Relaxed structures: In0.5Ga0.5P/In0.5Al0.5As0.4375P0.5625 on GaAs(001)

Each layer is strained to the substrate's lattice, and an alloy is one quasirandom cell.

Bulk In0.5Al0.5As0.4375P0.5625, strained in its (001) plane (8 Al, 7 As, 8 In and 9 P atoms), relaxed in r2SCAN+rVV10:
32
Lattice="7.9917 0 0 0 7.9917 0 0 0 11.7112" pbc="T T T"
In 0.043 0.038 0.596
Al 0.088 3.96 0.637
Al 3.96 0.035 0.685
Al 3.92 3.959 0.725
As 6.021 3.985 1.971
As 5.915 0.01 2.092
P 1.981 3.872 2.093
As 2.085 0.118 2.214
In 1.993 5.913 3.602
In 5.963 2.041 3.69
Al 2.017 2.083 3.652
In 6.004 5.954 3.652
P 0.116 2.021 5.034
P 3.866 2.131 5.146
P 0.018 5.98 5.147
As 3.982 5.878 5.266
In 0.083 0.036 6.592
In 0.033 3.962 6.646
In 3.915 0.079 6.652
Al 3.957 3.921 6.695
P 5.902 3.872 8.043
As 6.019 0.105 8.157
P 2.087 3.984 8.156
P 1.973 0.001 8.271
Al 1.979 2.026 9.517
Al 1.986 5.957 9.514
Al 6.016 2.077 9.557
In 5.993 5.907 9.56
P 0.018 2.128 10.848
As 3.982 2.013 10.95
P 0.123 5.872 10.954
As 3.863 5.982 11.067

A superlattice of the two layers (12 Al, 11 As, 12 Ga, 24 In and 37 P atoms), relaxed in r2SCAN:
96
Lattice="7.9917 0 0 0 7.9917 0 0 0 34.5669" pbc="T T T"
In 0.006 0.008 0.647
Ga 0 3.997 0.625
Ga 3.991 0.043 0.651
Ga 3.994 3.953 0.671
P 1.988 3.989 1.935
P 2.11 0.02 2.045
P 5.999 4.049 1.975
P 5.884 7.928 2.072
Ga 5.95 5.955 3.414
In 2.034 2.044 3.529
In 5.967 2.027 3.509
In 2.034 5.962 3.496
P 7.861 5.994 4.811
P 4.123 5.887 4.937
P 7.991 1.992 4.987
P 4.007 2.111 5.093
Ga 4.044 4.045 6.43
In 7.952 4.046 6.424
In 7.943 7.935 6.43
In 4.038 7.951 6.427
P 2.108 4.112 7.787
P 5.889 4.007 7.908
P 1.995 7.877 7.902
P 5.99 0.004 8.024
In 2.032 2.032 9.255
Ga 5.955 2.039 9.274
Ga 2.038 5.958 9.251
Ga 5.962 5.967 9.262
P 0 5.885 10.509
P 7.881 2.114 10.624
P 4.004 5.996 10.619
P 4.105 1.993 10.734
Ga 4.03 4.036 11.972
Ga 7.947 4.043 11.979
Ga 4.045 7.948 12.007
In 7.948 7.955 11.969
P 2.004 4.008 13.206
P 2.093 7.986 13.312
P 5.973 4.117 13.353
P 5.905 7.866 13.474
In 2.04 2.035 14.771
In 5.957 2.035 14.804
In 2.026 5.962 14.797
Ga 5.953 5.947 14.874
P 7.92 5.891 16.223
P 0.016 2.096 16.253
P 4.054 5.967 16.334
P 3.985 2.011 16.379
Al 0.044 3.987 17.638
Al 3.99 7.986 17.631
Al 3.957 3.99 17.682
In 0.007 7.99 17.656
P 1.991 3.913 19.031
As 6.008 3.987 18.995
As 5.879 0.008 19.124
As 2.115 0.086 19.173
Al 2.027 2.091 20.581
In 2.004 5.911 20.595
In 5.953 2.044 20.701
In 5.991 5.951 20.669
P 0.136 2.023 21.992
P 3.845 2.135 22.126
P 0.025 5.978 22.133
As 3.973 5.875 22.276
In 0.09 0.042 23.564
In 3.912 0.087 23.636
In 0.04 3.956 23.623
Al 3.952 3.913 23.685
P 5.905 3.868 25.02
As 6.023 0.107 25.133
P 2.086 3.982 25.142
P 1.971 0.002 25.251
Al 1.98 2.024 26.493
Al 6.016 2.076 26.535
In 5.99 5.906 26.54
Al 1.985 5.957 26.491
P 0.022 2.134 27.815
As 3.979 2.006 27.923
P 0.127 5.864 27.931
As 3.857 5.985 28.051
In 0.05 0.042 29.259
Al 0.101 3.951 29.328
Al 3.954 0.041 29.385
Al 3.911 3.951 29.404
As 6.015 3.976 30.628
As 5.935 0.015 30.755
P 1.992 3.851 30.799
As 2.064 0.139 30.907
In 1.98 5.922 32.263
In 6.014 5.947 32.293
In 5.976 2.044 32.352
Al 2.015 2.076 32.395
P 0.079 2.104 33.772
P 0.008 5.896 33.816
P 3.92 2.02 33.852
As 3.988 5.981 33.888
